Relaxed structures: Al3Cu on amorphous Al2O3

The learned potential PET-MAD made the oxide and the electrode by melting and quenching. DFT then relaxed the atoms toward forces of 0.1 eV/Å.

A periodic stack of oxide and electrode (Al117Cu20O87), relaxed in r2SCAN:
224
Lattice="10.5 0 0 0 10.5 0 0 0 28.1714" pbc="T T T"
Al 2.334 6.223 0.117
Al 2.98 9.211 0.053
O 4.294 10.258 0.247
O 8.79 2.367 0.285
Al 1.436 3.03 0.373
O 0.681 6.653 0.413
O 8.748 8.319 0.542
O 8.925 5.769 0.605
O 6.346 6.635 0.553
Al 8.279 10.102 0.574
O 3.207 2.515 0.703
Al 4.554 1.317 0.833
O 0.075 3.927 1.15
O 0.885 1.347 1.228
Al 5.031 5.711 1.274
O 1.986 9.018 1.407
Al 7.357 7.72 1.46
O 3.4 6.227 1.641
O 6.811 9.345 1.606
Al 10.361 5.599 1.775
O 8.464 0.576 2.083
Al 9.025 2.284 2.066
O 5.663 1.353 2.204
O 7.719 3.382 2.649
O 5.681 4.973 2.697
Al 6.791 0.013 2.914
Al 0.847 0.998 2.951
O 1.057 6.163 2.985
O 7.302 6.995 3.072
Al 2.02 9.281 3.055
Al 7.564 5.124 3.23
O 9.315 5.466 3.336
Al 2.742 6.342 3.284
O 10.279 2.309 3.416
Al 6.309 2.527 3.368
O 2.496 0.481 3.529
O 0.316 9.839 3.49
O 2.749 7.99 3.993
O 5.963 9.342 4.179
O 7.116 1.208 4.264
O 5.024 3.098 4.408
Al 5.045 4.893 4.413
O 3.231 5.087 4.395
Al 0.051 6.09 4.466
Al 6.535 7.677 4.495
O 6.978 4.759 4.878
O 5.214 6.613 4.998
Al 0.073 2.996 5.087
Al 0.009 9.391 5.179
Al 2.479 0.772 5.331
O 0.666 4.687 5.348
O 0.342 7.636 5.308
O 1.468 2.109 5.533
Al 5.227 9.987 5.725
O 4.18 0.93 5.822
O 8.974 2.714 5.788
Al 2.375 8.144 5.779
Al 7.813 1.237 5.93
O 1.645 9.772 5.871
O 9.126 10.206 5.883
O 7.512 7.72 5.962
Al 4.895 2.558 6.103
Al 7.708 3.899 6.231
Al 2.389 4.81 6.19
O 4.135 8.723 6.283
O 6.597 2.55 6.545
O 2.826 6.59 6.522
Al 4.564 7.032 6.611
O 6.703 10.359 6.587
O 3.977 3.943 6.722
Al 8.012 9.221 6.854
O 8.308 5.122 7.323
Al 7.554 6.711 7.572
O 5.77 6.631 7.797
O 8.464 8.162 8.158
Al 3.874 3.957 8.682
Al 1.255 4.575 8.809
Al 8.983 4.303 8.985
Al 8.259 1.574 9.326
Al 5.084 6.161 9.551
Al 6.061 10.39 9.589
Al 0.456 2.252 9.848
Al 4.029 1.603 9.928
Al 6.359 3.76 9.893
Al 8.933 8.263 9.929
Cu 10.408 6.248 10.127
Al 3.669 8.827 10.15
Cu 2.047 0.226 10.458
Al 2.445 6.357 10.662
Al 7.945 5.934 10.784
Cu 1.027 8.401 10.842
Al 10.084 10.474 10.783
Al 6.248 8.079 10.928
Al 2.391 3.688 11.247
Cu 6.468 1.655 11.282
Al 10.137 4.432 11.687
Al 8.694 2.267 11.997
Cu 5.909 5.761 12.089
Al 4.993 3.374 12.222
Al 7.677 10.026 12.191
Al 4.813 10.439 12.252
Cu 3.001 1.551 12.415
Cu 0.667 2.384 12.6
Al 10.01 7.103 12.685
Cu 3.429 5.399 12.82
Al 1.556 9.96 12.813
Al 4.476 7.671 13.034
Cu 9.771 0.428 13.268
Cu 1.929 7.502 13.345
Al 8.009 4.747 13.404
Al 7.315 7.488 13.57
Al 1.046 5.03 13.829
Al 6.816 1.466 14.014
Al 3.136 3.25 14.253
Cu 5.749 9.544 14.348
Al 5.443 4.923 14.468
Cu 4.21 0.982 14.599
Cu 8.202 9.661 14.627
Cu 1.558 1.286 14.666
Al 9.597 2.261 14.868
Al 3.135 9.161 14.975
Al 0.101 9.752 15.246
Al 3.249 6.135 15.299
Cu 7.468 3.396 15.51
Cu 7.28 5.878 15.684
Al 0.898 7.139 15.721
Al 9.57 5.047 15.79
Al 5.511 7.622 15.867
Al 8.829 7.743 16.051
Al 1.264 3.495 16.19
Al 5.862 1.823 16.693
Cu 4.72 10.002 16.684
Al 2.958 1.283 16.842
Al 4.086 3.916 16.801
Al 7.301 9.888 16.923
Cu 0.414 1.148 16.972
Cu 3.356 7.838 17.276
Al 8.615 2.346 17.567
Cu 6.419 4.212 17.742
Al 1.193 9.157 17.725
Al 7.296 6.643 18.054
Al 0.098 4.809 18.27
Al 4.647 5.937 18.596
Al 5.557 8.58 18.63
Al 1.89 6.635 18.748
Al 2.3 3.378 18.793
Al 9.566 0.016 18.856
Al 9.651 7.502 18.965
Al 4.222 0.24 19.128
Al 6.984 0.728 19.302
Al 8.27 4.4 19.317
Al 1.673 0.696 19.421
Al 5.043 2.888 19.358
Al 10.33 2.492 19.93
O 4.719 5.721 20.442
O 1.988 6.721 20.585
O 9.639 7.497 20.873
O 5.557 3.39 21.024
O 7.97 4.605 21.11
Al 6.256 5.188 21.312
Al 3.425 6.231 21.464
Al 0.591 6.863 21.646
O 6.737 6.896 21.654
Al 6.749 0.284 21.801
Al 9.416 3.931 21.974
Al 8.286 7.712 21.991
O 7.436 9.223 22.173
O 0.095 5.269 22.372
O 4.091 7.467 22.538
Al 5.741 8.266 22.469
O 5.152 10.03 22.571
Al 5.652 2.968 22.68
O 2.734 5.382 22.889
O 6.923 1.713 23.016
O 1.199 7.755 23.037
O 5.885 4.683 23.169
O 4.317 2.155 23.528
O 9.094 3.457 23.644
O 8.957 7.391 23.634
Al 1.223 4.945 23.702
Al 4.287 0.303 23.826
Al 2.793 7.052 23.863
O 6.275 7.644 24.059
Al 8.089 2.233 24.281
O 2.59 0.661 24.409
O 1.316 3.304 24.409
Al 5.723 5.986 24.357
Al 2.815 2.434 24.501
Al 0.031 7.529 24.526
O 1.276 6.253 24.905
O 3.131 8.598 24.905
O 0.245 9.325 25.015
O 4.133 6.259 25.06
Al 7.815 7.567 25.061
O 9.42 1.371 25.174
Al 1.909 9.792 25.29
O 5.187 0.345 25.383
O 7.83 9.386 25.462
O 6.952 2.445 25.647
Al 10.484 2.844 25.604
O 6.922 6.004 25.715
Al 9.367 10.179 25.772
Al 5.273 2.023 25.878
O 3.779 2.97 25.88
O 9.395 7.325 26.091
Al 4.179 7.693 26.066
O 9.805 4.157 26.431
Al 6.343 9.854 26.365
O 5.623 8.351 26.658
O 0.987 2.128 26.974
O 1.936 10.06 27.031
Al 6.516 5.514 27.326
O 7.161 0.419 27.541
Al 7.251 2.286 27.521
O 3.133 7.571 27.48
O 9.71 10.327 27.516
Al 3.809 3.604 27.563
O 5.381 2.276 27.669
O 7.332 4.072 27.714
Al 0.734 0.582 27.829
O 2.278 4.524 27.81
O 4.852 4.983 27.823
Al 9.667 7.114 27.797
Al 9.119 4.116 27.998

A periodic stack of oxide and electrode (Al117Cu20O87), relaxed in r2SCAN:
224
Lattice="10.5 0 0 0 10.5 0 0 0 27.9186" pbc="T T T"
O 7.233 2.222 0.005
O 2.514 1.313 0.141
Al 8.728 1.3 0.723
O 7.028 7.206 0.688
Al 2.334 7.662 1
O 5.482 3.565 1.128
Al 7.374 3.785 1.065
O 4.267 7.726 1.107
Al 0.387 9.482 1.107
O 0.929 2.903 1.175
O 2.205 9.479 1.234
Al 1.878 4.484 1.331
O 0.467 7.796 1.606
Al 2.754 0.642 1.704
O 8.647 2.768 1.822
O 10.028 0.283 1.939
O 0.149 5.002 2.039
O 2.418 6.193 2.016
Al 10.202 3.342 2.298
O 7.253 5.027 2.447
Al 7.38 6.828 2.437
O 4.268 1.342 2.579
Al 4.539 3.137 2.568
O 2.975 3.913 2.647
Al 0.132 6.567 2.815
Al 4.489 7.704 2.886
O 6.231 7.995 3.184
O 2.049 0.685 3.335
O 8.937 7.018 3.264
Al 0.288 0.712 3.553
Al 2.703 5.343 3.73
O 10.361 2.478 3.83
O 3.743 9.04 3.763
O 5.323 3.814 4.048
Al 3.902 0.331 4.053
O 4.169 6.348 4.063
Al 7.118 4.417 4.171
O 1.167 6.149 4.239
O 5.869 0.147 4.578
O 10.158 10.144 4.679
O 7.557 2.744 4.786
O 8.94 4.823 4.796
Al 6.406 8.97 4.758
O 6.853 6.037 4.96
Al 9.277 3.127 5.108
Al 8.577 6.685 5.062
O 2.712 4.083 5.229
O 7.931 8.484 5.402
Al 5.242 6.432 5.545
Al 6.592 1.456 5.59
Al 4.417 3.75 5.636
Al 3.486 8.773 5.603
O 3.389 0.041 5.77
O 5.175 8.166 5.82
O 9.999 7.392 5.939
Al 9.526 9.159 5.907
Al 1.071 6.621 5.96
O 4.978 2.156 6.096
O 2.41 7.643 6.214
Al 1.42 3.482 6.408
O 10.265 2.585 6.469
O 7.819 0.873 6.671
O 4.965 5.099 6.661
O 0.884 5.098 6.906
Al 3.803 1.165 7.109
O 2.421 2.374 7.31
O 10.064 10.045 7.363
Al 9.372 1.235 7.475
Al 5.606 5.209 8.554
Al 0.271 5.337 8.603
Cu 6.96 0.563 8.787
Al 0.128 9.558 9.035
Cu 8.167 5.231 9.119
Al 2.349 2.196 9.182
Al 7.075 3.071 9.155
Cu 4.507 0.881 9.268
Al 2.807 9.595 9.428
Al 9.439 7.23 9.597
Cu 1.488 7.316 9.623
Al 3.978 7.093 9.733
Cu 6.593 7.105 10.003
Al 9.032 1.391 10.052
Al 4.561 3.27 10.165
Al 5.484 9.39 10.208
Al 2.299 4.825 10.315
Al 8.15 9.318 10.268
Al 9.973 3.931 10.578
Al 1.022 0.856 10.936
Cu 6.256 1.374 10.96
Al 7.987 5.835 11.614
Al 3.715 0.772 11.659
Al 5.161 5.554 11.724
Al 1.53 8.72 11.758
Al 7.518 3.151 12.038
Al 0.137 6.455 12.111
Cu 2.76 6.458 12.196
Cu 9.947 2.228 12.402
Al 8.069 0.448 12.578
Al 6.662 8.028 12.623
Cu 5.049 2.78 12.686
Cu 1.111 4.327 12.704
Al 4.036 8.646 12.653
Al 9.606 8.867 12.904
Cu 5.67 10.429 12.959
Al 1.98 2.12 13.252
Al 3.45 4.425 13.605
Al 9.314 4.197 13.818
Cu 8.715 6.783 13.84
Al 6.438 4.692 14.008
Cu 4.747 6.622 13.979
Al 1.441 9.958 14.08
Al 2.309 7.291 14.464
Al 9.61 1.325 14.757
Al 7.081 0.151 15.104
Al 4.871 2.19 15.132
Al 4.446 9.846 15.122
Cu 0.269 5.649 15.246
Al 6.762 7.41 15.347
Al 10.254 8.07 15.519
Al 7.501 2.837 15.702
Al 2.084 3.893 15.83
Cu 8.14 5.342 15.843
Al 2.424 1.159 15.881
Al 4.575 5.039 16.146
Cu 4.4 7.546 16.32
Cu 0.298 10.37 16.268
Cu 2.407 9.049 16.358
Al 9.951 3.598 16.541
Al 2 6.531 16.972
Cu 6.63 9.168 17.133
Al 8.678 0.061 17.595
Al 6.199 1.228 17.56
Al 9.695 6.137 17.785
Al 6.805 6.228 17.862
Al 3.808 2.096 18.047
Al 4.434 9.446 18.099
Al 0.345 1.562 18.194
Al 0.305 8.838 18.217
Cu 2.302 0.158 18.289
Al 8.049 3.018 18.576
Al 2.789 4.382 18.562
Al 4.22 6.7 18.756
Al 8.261 8.239 18.903
Al 5.511 4.211 19.182
Al 0.067 3.98 19.319
Al 1.297 6.345 19.547
Al 2.528 8.566 19.665
Al 3.669 0.439 20.63
O 5.022 1.693 20.761
O 8.217 8.337 20.763
O 7.901 0.721 20.891
Al 9.21 2.098 21.117
O 0.047 3.417 21.07
O 5.295 4.256 21.093
O 2.55 9.588 21.171
O 10.342 0.69 21.367
Al 9.008 9.866 21.449
O 2.671 1.826 21.459
Al 6.278 0.762 21.553
O 5.123 9.898 21.593
Al 4.152 2.949 21.68
Al 1.545 3.109 21.918
Al 7.784 7.117 21.947
Al 1.095 10.114 21.935
O 5.955 7.134 21.979
O 2.842 4.3 22.23
O 7.722 5.302 22.214
Al 5.922 5.381 22.237
O 10.436 8.822 22.227
Al 5.041 8.521 22.644
O 8.768 2.576 22.905
O 6.514 1.427 23.143
O 8.473 10.023 23.15
Al 8.605 4.276 23.405
O 4.431 2.867 23.495
O 1.077 2.824 23.625
O 8.396 7.446 23.551
O 1.568 10.46 23.628
Al 3.666 4.415 23.79
O 3.632 8.459 23.774
Al 9.637 8.739 23.844
O 5.205 5.342 23.898
Al 8.134 1.081 23.95
O 5.998 8.814 24.137
O 10.002 4.943 24.291
Al 0.859 1.311 24.489
Al 5.529 1.887 24.549
Al 2.149 9.038 24.508
Al 0.944 4.12 24.817
O 0.657 8.152 24.813
O 9.739 0.825 24.945
Al 7.372 8.063 24.875
O 4.403 0.614 25.027
O 7.702 4.379 24.977
O 2.519 4.963 25.031
Al 4.622 9.341 25.177
O 7.022 1.023 25.458
Al 6.06 5.085 25.515
O 8.716 8.971 25.526
O 1.872 1.688 25.847
O 5.396 3.401 25.944
O 6.978 6.711 25.968
O 2.961 9.467 26.038
Al 9.199 4.663 26.052
O 0.176 3.685 26.361
Al 3.281 0.726 26.524
Al 0.416 7.662 26.513
Al 9.388 10.371 26.508
Al 3.002 5.607 26.682
O 4.715 6.108 26.688
O 9.655 6.426 26.674
O 5.67 9.025 26.696
Al 6.51 0.193 26.963
O 1.97 7.021 27.208
O 0.058 9.203 27.308
O 4.952 0.993 27.443
Al 1.05 2.317 27.405
Al 8.052 6.509 27.372
O 10.042 1.309 27.455
Al 5.557 2.631 27.534
O 8.034 4.765 27.604
O 2.588 4.299 27.686
Al 5.421 7.509 27.654
O 8.026 10.324 27.8

A periodic stack of oxide and electrode (Al117Cu20O87), relaxed in r2SCAN:
224
Lattice="10.5 0 0 0 10.5 0 0 0 28.4392" pbc="T T T"
O 8.629 8.338 0.06
O 0.339 10.437 0.164
O 6.27 0.069 0.403
O 6.042 7.425 0.384
O 8.408 1.736 0.461
Al 6.843 5.905 0.691
Al 6.93 8.881 0.714
Al 9.727 7.102 0.838
Al 9.915 1.047 1.031
Al 3.854 6.023 1.282
Al 2.482 1.367 1.453
O 5.447 5.1 1.531
Al 2.172 8.593 1.532
O 8.317 6.321 1.687
Al 7.3 0.88 1.827
O 0.733 7.474 1.788
O 0.77 1.771 2.015
O 3.382 2.672 2.048
O 2.562 5.209 2.164
O 3.591 7.635 2.189
O 6.388 2.26 2.326
O 2.497 10.236 2.26
O 7.106 9.534 2.404
O 9.043 0.676 2.575
Al 5.825 3.809 2.824
Al 1.312 6.089 3.083
Al 2.871 3.732 3.285
O 10.175 5.398 3.37
Al 8.47 5.889 3.398
Al 10.388 1.241 3.528
O 7.255 4.562 3.731
Al 2.524 0.174 3.999
O 4.473 4.246 3.953
Al 3.846 7.796 4.023
Al 7.122 8.869 4.035
O 1.972 7.309 4.235
O 8.353 7.525 4.152
O 5.68 7.826 4.277
O 1.719 4.566 4.368
O 2.822 1.842 4.457
O 0.784 10.485 4.492
O 10.029 2.57 4.559
O 3.654 9.516 4.664
Al 0.038 4.299 4.822
O 7.256 10.136 5.366
O 5.549 2.249 5.517
Al 7.408 4.285 5.542
O 8.925 5.325 5.528
Al 4.359 4.946 5.566
O 3.932 6.683 5.607
Al 3.857 2.166 5.845
Al 8.876 7.126 5.844
Al 5.712 7.195 6.008
Al 1.667 7.297 5.997
O 10.395 8.009 6.007
Al 6.856 1.279 6.058
O 6.034 5.325 6.062
Al 0.483 9.726 6.137
O 8.033 2.673 6.183
Al 9.795 2.299 6.367
O 3.38 3.792 6.482
Al 3.733 9.598 6.485
O 0.344 3.699 6.553
O 7.38 7.672 6.556
O 2.08 8.947 6.583
O 10.271 0.671 6.947
O 3.53 0.797 6.943
O 5.2 8.745 6.884
O 1.634 6.018 7.218
Al 6.936 9.295 7.291
Al 1.838 4.202 7.387
O 6.664 0.574 7.67
Al 3.168 1.023 8.768
Al 0.044 0.616 8.934
Al 1.314 6.548 9.012
Al 6.696 4.772 9.248
Al 8.98 6.225 9.274
Al 6.165 0.957 9.364
Al 8.651 8.966 9.537
Al 1.764 9.185 9.489
Al 1.566 2.989 9.646
Al 4.55 3.192 9.755
Al 9.143 3.218 9.827
Al 6.234 7.423 9.853
Cu 3.546 7.344 9.976
Al 4.391 9.609 10.108
Cu 0.219 4.932 10.645
Al 2.862 5.163 10.799
Al 8.707 0.793 11.08
Al 6.782 2.752 11.41
Cu 0.197 9.672 11.425
Al 2.138 0.848 11.486
Cu 8.113 5.046 11.45
Al 10.009 7.244 11.607
Al 6.642 9.716 11.598
Al 5.538 5.355 11.797
Cu 1.845 3.288 12.117
Cu 4.937 7.924 12.095
Al 2.308 8.053 12.101
Al 7.437 7.355 12.595
Cu 10.423 1.241 12.847
Al 4.345 2.454 12.771
Al 9.969 3.868 12.802
Al 4.164 10.216 12.83
Cu 1.249 5.706 12.872
Cu 6.47 1.088 13.253
Al 8.682 9.794 13.543
Al 3.53 4.907 13.585
Al 7.492 4.725 13.838
Al 1.431 9.921 13.965
Al 8.548 2.136 14.231
Cu 5.979 9.211 14.209
Al 1.629 2.203 14.31
Al 9.585 6.491 14.339
Al 5.4 6.799 14.396
Al 1.762 7.343 14.683
Al 4.929 0.824 15.336
Cu 3.739 3.007 15.37
Cu 10.045 8.661 15.411
Al 1.654 4.774 15.542
Cu 7.419 0.423 15.595
Al 6.359 3.056 15.677
Al 3.865 8.852 15.716
Al 10.207 0.568 15.803
Al 7.571 8.371 15.872
Cu 2.537 0.697 16.082
Al 9.43 4.327 16.077
Al 7.035 5.761 16.346
Al 4.389 5.163 16.437
Cu 0.231 6.563 16.611
Cu 0.868 2.702 16.651
Cu 8.687 2.114 17.04
Cu 2.739 6.869 16.977
Al 1.398 9.109 17.033
Cu 6.302 1.422 17.665
Al 9.413 8.638 18.045
Al 4.293 0.039 18.111
Al 4.319 2.835 18.191
Cu 7.198 7.434 18.174
Al 2.063 4.305 18.349
Al 4.756 7.783 18.296
Al 7.179 3.631 18.366
Al 9.02 5.896 18.533
Al 1.889 1.26 18.556
Al 7.005 9.795 18.582
Al 10.043 3.47 18.754
Al 9.729 0.748 18.9
Al 1.013 6.918 18.937
Al 2.514 9.087 19.483
Al 6.151 5.698 19.585
Al 3.35 6.08 19.831
O 9.136 0.856 20.637
Al 8.306 9.72 21.037
O 6.675 5.815 21.399
O 10.035 9.092 21.427
O 2.357 9.358 21.354
Al 8.056 1.897 21.577
O 3.206 6.257 21.687
O 6.821 3.197 21.815
O 4.663 1.123 21.931
O 1.283 1.468 21.904
O 9.468 5.867 21.949
O 5.086 8.54 21.912
Al 0.85 10.135 21.98
O 7.245 0.36 22.101
O 9.207 3.136 22.149
Al 8.052 4.698 22.091
Al 3.32 8.031 22.086
O 7.876 8.235 22.181
Al 3.005 1.653 22.302
O 3.624 3.358 22.301
Al 6.381 7.326 22.271
Al 9.559 7.593 22.26
Al 5.628 10.206 22.426
Al 5.317 2.735 22.549
Al 0.334 2.828 22.697
Al 2.819 4.891 22.843
O 1.069 4.446 22.968
Al 10.16 5.505 23.75
O 0.051 7.278 23.748
O 0.733 9.91 23.708
O 2.933 7.953 23.785
O 8.218 5.114 23.866
O 2.931 1.123 23.991
O 5.943 6.957 23.977
O 5.305 10.088 24.136
O 0.318 2.207 24.34
O 5.583 2.376 24.267
O 3.6 5.284 24.317
Al 4.155 6.879 24.592
Al 1.383 0.675 24.811
Al 1.206 8.346 24.78
Al 4.45 1.047 24.92
Al 7.089 5.931 24.956
O 10.476 4.946 25.482
Al 5.651 9.253 25.684
Al 5.447 3.338 25.805
O 6.055 4.897 25.817
O 2.033 9.727 25.78
Al 0.252 3.114 25.916
O 3.896 2.545 26.024
O 1.892 7.028 26.045
O 8.295 6.569 26.133
O 4.538 7.868 26.056
O 7.258 9.094 26.171
O 10.307 8.751 26.275
O 4.858 0.148 26.435
O 1.172 1.524 26.452
Al 8.665 8.271 26.661
O 9.177 3.295 26.75
Al 9.145 5.159 26.882
Al 2.571 2.392 27.1
O 1.611 3.873 27.092
Al 1.466 5.644 27.101
Al 3.152 7.688 27.123
Al 1.024 9.678 27.234
O 6.189 2.464 27.267
Al 7.804 2.974 27.826
Al 5.172 1.063 27.878
O 10.365 5.998 27.974
O 7.742 4.739 28.131
O 3.084 6.183 28.101
O 2.344 8.8 28.226
O 3.357 1.354 28.321

A periodic stack of oxide and electrode (Al117Cu20O87), relaxed in r2SCAN:
224
Lattice="10.5 0 0 0 10.5 0 0 0 27.6652" pbc="T T T"
O 8.343 0.029 0.144
Al 7.577 6.746 0.296
O 4.735 0.657 0.577
O 8.203 2.482 0.657
Al 4.843 5.145 0.714
O 2.993 5.405 0.88
O 5.435 3.365 0.987
O 3.497 8.308 1.053
O 0.436 6.138 1.233
Al 1.94 7.258 1.173
O 6.851 8.204 1.218
Al 2.491 9.861 1.272
Al 0.687 1.914 1.374
O 1.413 3.497 1.441
Al 5.148 7.887 1.649
Al 8.453 0.622 1.776
Al 6.962 2.919 1.813
O 2.15 0.977 1.942
O 1.142 8.904 1.964
O 8.181 6.335 2.062
O 5.336 6.16 2.208
Al 5.288 0.52 2.259
O 6.884 1.195 2.412
O 9.947 1.368 2.478
Al 1.948 4.922 2.465
Al 9.842 5.94 2.624
O 8.785 9.53 2.577
Al 7.886 8.035 2.671
O 5.168 9.341 2.752
O 2.299 6.683 2.932
Al 2.778 2.159 3.167
O 7.107 3.932 3.212
Al 10.387 9.069 3.242
O 3.187 3.893 3.266
O 4.34 1.395 3.472
O 0.402 4.86 3.588
Al 6.514 5.672 3.648
O 9.692 7.44 3.651
O 6.834 7.693 4.061
O 1.392 2.038 4.249
Al 10.238 1.395 4.298
Al 5.569 8.89 4.441
Al 2.693 7.138 4.58
O 10.37 10.149 4.62
O 8.608 1.984 4.694
O 5.359 5.195 4.847
O 8.03 5.473 4.799
Al 3.888 4.377 4.885
O 4.003 8.29 4.892
Al 7.629 3.612 5.044
O 5.963 10.438 5.193
Al 4.697 1.425 5.288
Al 0.924 4.893 5.339
O 2.586 5.524 5.299
Al 8.999 6.85 5.307
Al 7.363 1.015 5.601
O 6.266 2.395 5.562
O 1.628 8.153 5.592
O 3.585 2.828 5.671
O 3.112 0.461 5.822
Al 1.961 1.967 5.999
O 10.426 6.095 6.042
O 9.314 8.284 6.237
Al 3.003 9.221 6.206
O 1.007 3.534 6.398
Al 9.945 10.021 6.437
O 0.233 1.273 6.472
O 8.536 3.614 6.73
O 8.318 0.246 6.849
Al 0.446 7.588 6.963
Al 10.122 2.845 7.34
O 0.516 9.277 7.699
Al 3.925 8.073 8.213
Al 8.028 4.437 8.303
Al 7.999 0.348 8.659
Al 4.981 5.578 8.727
Al 4.525 2.977 8.75
Al 3.631 0.3 8.95
Al 6.008 9.181 9.144
Al 7.391 6.913 9.167
Al 10.109 6.258 9.33
Al 2.283 6.442 9.299
Al 0.52 9.236 9.499
Cu 5.877 1.125 9.559
Al 1.986 2.736 9.749
Cu 10.07 3.688 9.691
Al 10.142 1.239 9.955
Al 7.677 2.626 10.242
Cu 2.929 8.799 10.373
Cu 3.616 4.503 10.656
Cu 1.861 0.427 10.788
Cu 8.948 7.598 11.156
Cu 0.988 7.471 11.276
Al 1.272 4.954 11.45
Al 6.004 5.164 11.363
Al 8.519 10.023 11.437
Al 4.783 10.111 11.398
Al 8.78 5.081 11.462
Al 6.498 7.936 11.521
Al 4.946 2.522 11.551
Al 3.636 6.891 11.693
Cu 6.742 1.026 12.12
Al 10.124 2.939 12.241
Al 2.497 2.229 12.67
Al 0.311 0.571 12.854
Al 2.582 9.522 12.975
Al 7.492 3.268 13.059
Al 10.064 8.554 13.186
Cu 5.456 6.65 13.361
Al 8.078 6.641 13.532
Cu 4.489 0.697 13.607
Al 3.499 4.833 13.574
Al 1.673 6.972 13.611
Al 5.745 9.027 13.982
Al 8.111 0.729 14.081
Al 10.251 4.946 14.09
Al 5.995 4.678 14.803
Cu 2.185 0.967 14.907
Al 1.628 3.311 15.062
Al 9.283 2.741 15.324
Cu 10.008 7.153 15.275
Al 4.711 2.414 15.38
Cu 6.613 6.986 15.507
Al 0.004 10.361 15.48
Cu 6.115 0.316 15.58
Cu 1.925 5.654 15.606
Al 4.024 7.055 15.579
Al 8.172 9.023 15.592
Cu 1.753 8.267 15.743
Al 3.751 9.811 15.747
Al 8.424 5.212 16.137
Cu 0.544 1.898 16.866
Al 3.857 4.532 17.119
Al 5.849 8.83 17.141
Cu 1.803 10.215 17.322
Cu 8.13 7.369 17.442
Al 2.96 1.955 17.492
Al 6.779 3.397 17.462
Al 1.211 4.118 17.726
Al 10.433 8.441 17.65
Cu 9.302 3.468 17.783
Al 6.095 5.921 17.815
Al 1.957 6.746 17.87
Al 5.792 0.995 17.974
Al 9.782 5.872 18.447
Al 8.125 9.6 18.611
Al 10.46 0.427 18.716
Al 4.198 7.601 18.863
Al 3.717 10.218 18.893
Al 8.155 1.708 18.981
Al 6.766 7.664 19.691
O 9.457 6.087 20.22
O 0.367 0.591 20.562
O 3.211 0.285 20.657
O 8.179 1.747 20.893
Al 10.293 7.402 21.138
Al 1.655 10.011 21.085
O 7.484 4.229 21.187
O 1.385 8.28 21.231
Al 9.25 4.663 21.253
Al 9.87 1.742 21.435
O 7.106 7.272 21.444
O 5.105 2.814 21.474
O 10.482 3.417 21.451
Al 3.736 1.657 21.626
Al 6.856 2.65 21.648
O 2.705 3.03 22.039
O 0.682 6.038 21.992
Al 7.152 5.65 22.205
Al 1.455 4.317 22.269
Al 4.19 4.184 22.433
O 2.963 5.477 22.419
Al 2.178 7.116 22.491
O 5.468 5.479 22.585
O 9.485 7.844 22.699
O 3.761 8.12 22.739
Al 7.775 8.307 22.78
O 8.781 5.383 22.873
O 7.464 9.95 22.921
O 1.85 10.36 22.867
O 4.328 0.786 23.136
O 9.742 1.129 23.136
O 6.865 2.08 23.392
Al 4.977 6.991 23.384
Al 3.464 9.754 23.433
Al 10.298 6.229 23.671
Al 8.06 0.784 23.755
O 0.71 4.462 23.845
Al 0.672 0.535 23.997
O 6.579 7.584 23.967
O 4.551 3.557 24.113
O 1.371 7.4 24.101
Al 5.233 1.923 24.184
O 1.223 1.93 24.964
O 4.652 6.48 25.056
O 3.359 9.334 25.123
Al 0.43 3.511 25.236
Al 5.084 4.767 25.337
O 9.726 5.988 25.326
O 6.811 4.761 25.357
O 0.746 10.001 25.407
O 8.11 0.547 25.506
Al 1.696 8.462 25.529
O 9.238 3.15 25.749
O 4.927 1.357 25.84
Al 8.448 4.787 25.833
Al 6.113 7.418 25.799
O 5.751 9.191 26.334
Al 1.537 0.966 26.473
O 7.802 7.852 26.471
Al 4.302 10.203 26.522
O 1.032 4.531 26.575
Al 7.523 9.618 26.585
O 4.216 4.174 26.773
Al 8.858 1.651 26.878
Al 0.054 6.032 27.001
O 1.31 7.443 26.981
O 2.706 2.278 27.189
O 2.558 10.201 27.218
O 0.124 1.434 27.443
Al 4.516 2.317 27.367
O 8.772 5.507 27.442
O 5.87 6.328 27.389
Al 2.37 4.001 27.541
